Relaxed point defects in GeAs4Te7 (P-3m1)

Each is one defect in a periodic cell, named by the atoms that it adds and removes. Nearby atoms may have rearranged, and its site needn't be the most stable one. Unless it was free, the lattice is the bulk crystal's, which may come from another functional.

Pb in place of one Te atom (As28Ge7PbTe48, charge -2), relaxed in r2SCAN+rVV10:
84
Lattice="8.1527 7.0605 0 10.1909 -3.5302 0 -4.0764 0 -23.1764" pbc="T T T"
Ge 0.009 -0.01 -23.168
Ge 4.075 -0.001 -23.157
Ge 8.148 0.003 -23.168
Ge 6.106 3.526 -23.16
Te 4.079 -2.353 -21.436
Te -2.03 1.172 -21.427
Te 2.034 1.17 -21.433
Te 6.114 1.173 -21.444
Te 10.194 1.182 -21.439
Te 4.071 4.7 -21.433
Te 8.147 4.699 -21.447
As 2.045 -1.179 -19.577
As 6.114 -1.21 -19.564
As -0.018 2.327 -19.553
As 4.082 2.341 -19.558
As 8.155 2.342 -19.559
As 12.221 2.333 -19.551
As 6.113 5.874 -19.582
Te -0.012 -0.037 -18.016
Te 4.054 -0.048 -18.013
Te 8.137 -0.025 -18.01
Te 2.033 3.502 -18
Te 6.11 3.489 -18.009
Te 10.174 3.507 -18.003
Te 14.272 3.496 -18.014
Te 8.18 -2.291 -15.027
Te 2.02 1.208 -15.022
Te 6.083 1.175 -15.02
Te 10.221 1.231 -15.027
Te 4.108 4.732 -15.024
Te 8.161 4.741 -14.997
Te 12.276 4.701 -15.044
As 6.119 -1.183 -13.544
As 12.304 2.444 -13.504
As 10.078 -1.155 -13.443
As 1.907 -1.071 -13.37
As 4.106 2.22 -13.446
As 8.297 2.395 -13.357
As 6.051 5.747 -13.325
Te 0.033 0.021 -11.669
Te 6.105 3.543 -11.665
Te 10.182 3.508 -11.679
Te 4.084 -0.004 -11.641
Te 8.136 0.009 -11.639
Te 2.057 3.535 -11.566
Te 14.272 3.55 -11.627
As 2.079 1.201 -9.911
As 10.197 1.151 -9.914
As 4.077 4.748 -9.892
As 8.161 4.705 -9.839
As 8.132 -2.32 -9.532
As 6.094 1.142 -9.496
As 12.259 4.708 -9.515
Te 10.204 -1.185 -8.221
Te 12.212 2.313 -8.226
Te 4.057 2.373 -8.216
Te 8.136 2.37 -8.225
Te 10.179 5.834 -8.215
Te 6.155 5.879 -8.232
Pb 6.109 -1.205 -7.81
Te 0.017 0.038 -5.161
Te 8.175 0.048 -5.177
Te 4.073 0.052 -5.175
Te 14.287 3.545 -5.173
Te 6.118 3.567 -5.161
Te 10.21 3.563 -5.161
Te 12.239 0.036 -5.142
As 8.14 -2.335 -3.618
As 2.002 1.174 -3.581
As 6.097 1.189 -3.601
As 10.198 1.201 -3.595
As 14.254 1.151 -3.592
As 8.147 4.706 -3.597
As 12.224 4.726 -3.61
Te 6.122 -1.167 -1.749
Te 10.19 -1.164 -1.743
Te 4.084 2.35 -1.74
Te 8.15 2.364 -1.749
Te 12.244 2.366 -1.736
Te 16.317 2.367 -1.74
Te 10.196 5.889 -1.75
Ge 6.107 3.535 0.001
Ge 14.261 3.519 -0.001
Ge 8.144 7.054 -0.005

Pb in place of one Te atom (As28Ge7PbTe48), relaxed in r2SCAN+rVV10:
84
Lattice="8.1527 7.0605 0 10.1909 -3.5302 0 -4.0764 0 -23.1764" pbc="T T T"
Ge 8.098 0.02 -23.17
Ge 6.117 3.513 -23.159
Ge -0.002 -0.089 -23.082
Te 8.146 4.669 -21.453
Te 4.077 -2.376 -21.438
Te -2.033 1.175 -21.443
Te 2.03 1.18 -21.448
Te 6.107 1.152 -21.437
Te 10.192 1.158 -21.419
Te 4.083 4.693 -21.445
As 2.061 -1.186 -19.58
As 6.121 -1.212 -19.575
As -0.004 2.348 -19.609
As 4.051 2.349 -19.557
As 12.225 2.341 -19.594
As 8.156 2.317 -19.534
As 6.113 5.872 -19.533
Te 0.003 -0.067 -18.014
Te 4.059 -0.061 -18.016
Te 8.135 -0.053 -18.016
Te 2.021 3.476 -18.013
Te 6.102 3.487 -17.998
Te 10.196 3.503 -18.03
Te 14.276 3.475 -18.01
Te 8.193 -2.308 -15.038
Te 1.996 1.148 -14.96
Te 6.048 1.155 -15.016
Te 10.218 1.191 -14.992
Te 4.094 4.687 -14.985
Te 8.181 4.669 -14.974
Te 12.291 4.669 -14.984
As 6.037 -1.115 -13.513
As 10.158 -1.1 -13.471
As 6.024 5.983 -13.503
As 4.076 2.201 -13.37
As 12.358 2.447 -13.386
As 1.866 -1.117 -13.281
As 8.326 2.394 -13.332
Te 4.077 -0.06 -11.628
Te -0.001 -0.035 -11.596
Te 8.15 -0.037 -11.553
Te 6.104 3.534 -11.605
Te 10.195 3.475 -11.625
Te 14.291 3.514 -11.616
Te 2.054 3.494 -11.537
As 6.162 1.426 -9.924
As 4.076 4.792 -9.85
As 10.144 1.141 -9.829
As 2.111 1.247 -9.83
As 8.207 4.777 -9.808
As 8.152 -2.312 -9.416
As 12.236 4.677 -9.356
Te 4.093 2.326 -8.217
Te 8.12 2.308 -8.228
Te 6.169 5.852 -8.174
Te 10.227 -1.223 -8.15
Te 12.21 2.28 -8.143
Te 10.17 5.816 -8.134
Pb 6.1 -1.093 -7.7
Te 14.274 3.724 -5.357
Te -0.004 0.031 -5.163
Te 4.024 0.074 -5.152
Te 8.219 0.082 -5.161
Te 10.198 3.543 -5.172
Te 12.253 0.005 -5.115
Te 6.101 3.545 -5.132
As 8.099 -2.272 -3.715
As 12.244 4.772 -3.719
As 6.131 1.2 -3.593
As 10.261 1.238 -3.573
As 8.129 4.723 -3.584
As 14.245 0.969 -3.452
As 1.946 1.159 -3.545
Te 6.105 -1.18 -1.754
Te 4.075 2.342 -1.774
Te 10.177 -1.173 -1.731
Te 8.142 2.346 -1.748
Te 12.243 2.361 -1.733
Te 16.32 2.366 -1.744
Te 10.198 5.875 -1.75
Ge 8.133 0 -0.008
Ge 14.281 3.541 -0.012
Ge 6.137 3.578 0.001
Ge 8.153 7.046 -0.043

Pb in place of one Te atom (As28Ge7PbTe48, charge +2), relaxed in r2SCAN+rVV10:
84
Lattice="8.1527 7.0605 0 10.1909 -3.5302 0 -4.0764 0 -23.1764" pbc="T T T"
Ge 4.064 -0.006 -23.152
Ge 8.145 -0.007 -23.173
Ge 6.109 3.481 -23.173
Ge 14.253 3.523 -23.173
Te 2.049 1.174 -21.45
Te 4.093 -2.355 -21.436
Te -2.041 1.175 -21.446
Te 6.118 1.166 -21.444
Te 10.193 1.171 -21.431
Te 4.075 4.699 -21.439
Te 8.172 4.72 -21.441
As 2.039 -1.184 -19.605
As 6.11 -1.204 -19.55
As -0.027 2.328 -19.574
As 4.083 2.35 -19.59
As 12.24 2.319 -19.595
As 8.183 2.375 -19.641
As 6.108 5.868 -19.593
Te 0.011 -0.048 -18.041
Te 4.082 -0.021 -18.028
Te 8.175 -0.002 -18.021
Te 2.026 3.483 -18.038
Te 6.131 3.498 -18.049
Te 10.182 3.508 -18.045
Te 14.275 3.502 -18.038
Te 4.073 4.688 -15.304
Te 4.061 -2.295 -15.215
Te 8.197 -2.27 -15.208
Te 6.129 1.264 -15.005
Te 10.18 1.25 -14.988
Te 8.115 4.733 -14.995
Te 2.044 1.201 -14.942
As 12.371 2.408 -13.869
As 5.954 5.972 -13.877
As 6.088 -1.296 -13.742
As 1.824 -1.078 -13.337
As 10.286 -1.081 -13.295
As 4.09 2.113 -13.341
As 8.114 2.314 -13.218
Te 4.087 -0.036 -11.666
Te -0.041 0.03 -11.641
Te 8.16 -0.017 -11.578
Te 12.231 0.022 -11.59
Pb 14.27 3.538 -11.581
Te 10.238 3.511 -11.526
Te 6.111 3.574 -11.5
As 10.099 1.084 -9.871
As 2.078 1.218 -9.946
As 6.098 1.418 -9.829
As 8.365 4.605 -9.832
As 4.103 4.829 -9.424
As 8.01 -2.403 -9.304
As 12.39 4.627 -9.286
Te 2.079 -1.196 -8.169
Te 10.213 -1.239 -8.183
Te 4.07 2.272 -8.162
Te 8.154 2.335 -8.225
Te 12.19 2.278 -7.952
Te 6.139 5.83 -7.959
Te 6.125 -1.146 -7.865
Te 12.212 0.003 -5.167
Te 6.114 3.554 -5.161
Te 0.011 0.024 -5.145
Te 4.072 0.034 -5.134
Te 8.172 0.049 -5.148
Te 10.185 3.581 -5.148
Te 14.263 3.56 -5.144
As 8.122 -2.328 -3.582
As 6.084 1.169 -3.585
As 10.194 1.187 -3.611
As 14.246 1.192 -3.638
As 8.13 4.703 -3.588
As 12.217 4.708 -3.585
As 1.989 1.138 -3.54
Te 6.125 -1.165 -1.74
Te 10.198 -1.169 -1.749
Te 4.085 2.366 -1.739
Te 8.155 2.359 -1.73
Te 12.244 2.358 -1.732
Te 16.298 2.357 -1.743
Te 10.182 5.876 -1.738
Ge 4.063 0.041 -0.007
Ge 6.114 3.524 -0.032
Ge 14.263 3.519 -0.011

Pb in place of one Te atom (As28Ge7PbTe48, charge +1, atomic moments summing to 0.6 μB), relaxed in r2SCAN+rVV10:
84
Lattice="8.1527 7.0605 0 10.1909 -3.5302 0 -4.0764 0 -23.1764" pbc="T T T"
Ge 4.073 -0.004 -23.163
Ge 14.259 3.524 -23.174
Te 4.08 -2.355 -21.436
Te -2.048 1.177 -21.438
Te 2.036 1.176 -21.438
Te 6.112 1.172 -21.437
Te 10.192 1.168 -21.434
Te 4.077 4.702 -21.44
Te 8.161 4.715 -21.436
As 2.04 -1.181 -19.586
As 6.115 -1.189 -19.563
As -0.011 2.336 -19.587
As 4.082 2.344 -19.586
As 12.241 2.328 -19.589
As 8.173 2.365 -19.611
As 6.114 5.871 -19.58
Te 0 -0.043 -18.03
Te 4.074 -0.02 -18.022
Te 8.153 -0.009 -18.03
Te 2.021 3.484 -18.033
Te 6.124 3.496 -18.043
Te 10.184 3.502 -18.031
Te 14.261 3.505 -18.029
Te 4.068 4.702 -15.171
Te 4.071 -2.293 -15.067
Te 8.178 -2.281 -15.095
Te 10.147 1.2 -14.986
Te 6.125 1.27 -14.983
Te 8.174 4.719 -14.996
Te 2.048 1.192 -14.949
As 6.014 5.945 -13.773
As 12.338 2.358 -13.699
As 6.089 -1.26 -13.525
As 1.929 -1.128 -13.343
As 10.228 -1.14 -13.328
As 4.077 2.185 -13.34
As 8.138 2.305 -13.287
Te -0.046 -0.001 -11.626
Te 4.095 -0.011 -11.648
Te 8.16 -0.012 -11.575
Te 12.227 0.008 -11.593
Pb 14.274 3.523 -11.589
Te 6.1 3.541 -11.524
Te 10.243 3.53 -11.542
As 2.053 1.217 -9.882
As 10.159 1.134 -9.842
As 6.118 1.34 -9.828
As 8.265 4.651 -9.83
As 4.105 4.781 -9.634
As 8.041 -2.364 -9.476
As 12.33 4.643 -9.411
Te 2.024 -1.191 -8.181
Te 10.239 -1.205 -8.187
Te 4.071 2.262 -8.181
Te 8.153 2.34 -8.224
Te 12.204 2.283 -8.073
Te 6.13 5.822 -8.099
Te 6.124 -1.171 -8.004
Te 12.228 0.015 -5.154
Te 6.116 3.556 -5.156
Te 10.19 3.576 -5.154
Te 0.007 0.031 -5.148
Te 4.072 0.037 -5.135
Te 8.169 0.048 -5.146
Te 14.273 3.562 -5.149
As 8.132 -2.329 -3.589
As 2.01 1.164 -3.57
As 6.097 1.185 -3.591
As 10.191 1.191 -3.594
As 14.254 1.19 -3.618
As 8.141 4.709 -3.596
As 12.221 4.717 -3.598
Te 6.114 -1.166 -1.74
Te 10.194 -1.166 -1.746
Te 4.08 2.366 -1.744
Te 8.156 2.36 -1.742
Te 12.241 2.359 -1.739
Te 16.301 2.361 -1.743
Te 10.184 5.884 -1.745
Ge 4.065 0.022 -0.004
Ge 12.225 -0.001 0.002
Ge 6.113 3.533 -0.02
Ge 10.19 3.512 -0.001
Ge 14.267 3.533 -0.006

Pb in place of one Te atom (As28Ge7PbTe48, charge -1, atomic moments summing to 0.6 μB), relaxed in r2SCAN+rVV10:
84
Lattice="8.1527 7.0605 0 10.1909 -3.5302 0 -4.0764 0 -23.1764" pbc="T T T"
Ge -0.019 -0.047 -23.165
Ge 4.242 0.062 -23.162
Ge 2.131 3.557 -23.166
Ge 6.205 3.552 -23.168
Ge 10.334 3.469 -23.115
Te 4.039 -2.373 -21.415
Te 2.001 1.147 -21.387
Te 10.144 1.131 -21.396
Te -2.044 1.163 -21.441
Te 6.108 1.176 -21.41
Te 4.029 4.701 -21.421
Te 8.102 4.716 -21.43
As 2.139 -1.164 -19.58
As 0.186 2.343 -19.644
As 4.157 2.369 -19.598
As 12.345 2.373 -19.586
As 6.269 5.885 -19.584
As 6.211 -1.182 -19.514
As 8.241 2.319 -19.468
Te -0.024 -0.063 -17.99
Te 4.017 -0.02 -17.992
Te 8.112 -0.041 -17.962
Te 2.019 3.499 -18.005
Te 6.075 3.503 -17.997
Te 10.17 3.485 -17.971
Te 14.228 3.508 -17.989
Te 8.099 -2.331 -14.987
Te 1.973 1.19 -14.981
Te 6.045 1.202 -15.006
Te 10.125 1.205 -14.994
Te 4.006 4.727 -15.007
Te 8.091 4.72 -14.998
Te 12.175 4.724 -14.992
As 2.035 -1.171 -13.393
As 6.101 -1.183 -13.383
As 10.188 -1.206 -13.375
As 4.095 2.347 -13.435
As 8.162 2.357 -13.409
As 12.205 2.368 -13.445
As 6.119 5.897 -13.437
Te -0.075 0 -11.62
Te 3.992 -0.01 -11.608
Te 8.084 0.007 -11.598
Te 12.159 -0.001 -11.558
Te 6.044 3.529 -11.578
Te 10.114 3.522 -11.586
Te 14.203 3.54 -11.596
As 8.151 -2.353 -9.769
As 2.045 1.199 -9.762
As 6.147 1.208 -9.821
As 10.243 1.182 -9.786
As 4.109 4.708 -9.767
As 12.261 4.716 -9.764
As 8.172 4.692 -9.73
Te 6.051 -1.201 -8.195
Te 10.12 -1.197 -8.183
Te 4.006 2.326 -8.198
Te 8.034 2.326 -8.184
Te 12.166 2.335 -8.188
Te 10.132 5.846 -8.158
Te 6.041 5.9 -8.188
Te 0.051 0.015 -5.272
Te 9.988 3.449 -5.335
Te 5.975 3.694 -5.287
Te 12.223 0.058 -5.16
Te 4.113 0.031 -5.117
Te 8.121 -0.034 -5.109
Te 14.233 3.608 -5.125
As 8.113 4.685 -3.902
As 8.277 -2.333 -3.672
As 2.212 1.181 -3.596
As 14.35 1.192 -3.627
As 10.293 1.303 -3.644
As 12.46 4.802 -3.539
As 6.309 1.019 -3.408
Te 4.052 2.368 -1.758
Pb 6.141 -1.24 -1.698
Te 10.148 -1.17 -1.705
Te 8.132 2.345 -1.712
Te 16.268 2.329 -1.679
Te 12.151 2.382 -1.734
Te 10.143 5.898 -1.719
Ge 0.099 0.021 -0.054
Ge 12.315 0.018 -0.052
